Relaxed point defects in RuPt5Ni5Co (Pmmm)

Each is one defect in a periodic cell, named by the atoms that it adds and removes. Nearby atoms may have rearranged, and its site needn't be the most stable one. Unless it was free, the lattice is the bulk crystal's, which may come from another functional.

One interstitial H atom (Co4HNi20Pt20Ru4, net moment 40.7 μB), relaxed in r2SCAN with the lattice free:
49
Lattice="7.6368 0 0 -11.4552 0 7.2199 11.4552 -11.4295 0" pbc="T T T"
Ni 7.647 -9.576 1.797
Ni 11.465 -9.613 1.797
Ni 5.733 -7.647 1.797
Ni 9.561 -7.647 1.797
Co 3.829 -5.721 1.797
Co 7.647 -5.72 1.797
Ni 1.915 -3.794 1.797
Ni 5.742 -3.794 1.797
Ni 3.829 -1.865 1.797
Ni 0.01 -1.829 1.797
Ni -1.84 -0.006 1.797
Ni 1.86 -0.006 1.797
H 3.829 -0.006 1.797
Pt 5.737 -9.553 3.607
Pt 9.557 -9.553 3.607
Pt 3.829 -7.624 3.603
Pt 7.647 -7.623 3.601
Pt 1.919 -5.721 3.601
Pt 5.738 -5.721 3.601
Pt 0.01 -3.817 3.603
Pt 3.829 -3.818 3.601
Pt -1.898 -1.888 3.607
Pt 1.919 -1.888 3.607
Ru 0.01 -0.006 3.61
Ru -3.808 -0.006 3.654
Ni 3.829 -9.604 5.404
Ni 7.647 -9.604 5.409
Ni 1.919 -7.641 5.407
Ni 5.738 -7.641 5.407
Co 0.01 -5.721 5.407
Co 3.829 -5.721 5.407
Ni -1.899 -3.8 5.407
Ni 1.919 -3.8 5.407
Ni -3.808 -1.837 5.409
Ni 0.01 -1.837 5.404
Ni -5.718 -0.006 5.407
Ni -1.899 -0.006 5.407
Pt 1.919 -9.553 7.207
Pt 5.738 -9.553 7.207
Pt 0.01 -7.624 7.211
Pt 3.829 -7.623 7.213
Pt -1.899 -5.721 7.213
Pt 1.919 -5.721 7.213
Pt -3.808 -3.817 7.211
Pt 0.01 -3.818 7.213
Pt -9.537 -1.888 7.207
Pt -5.717 -1.888 7.207
Ru -7.627 -0.006 7.16
Ru -3.808 -0.006 7.204
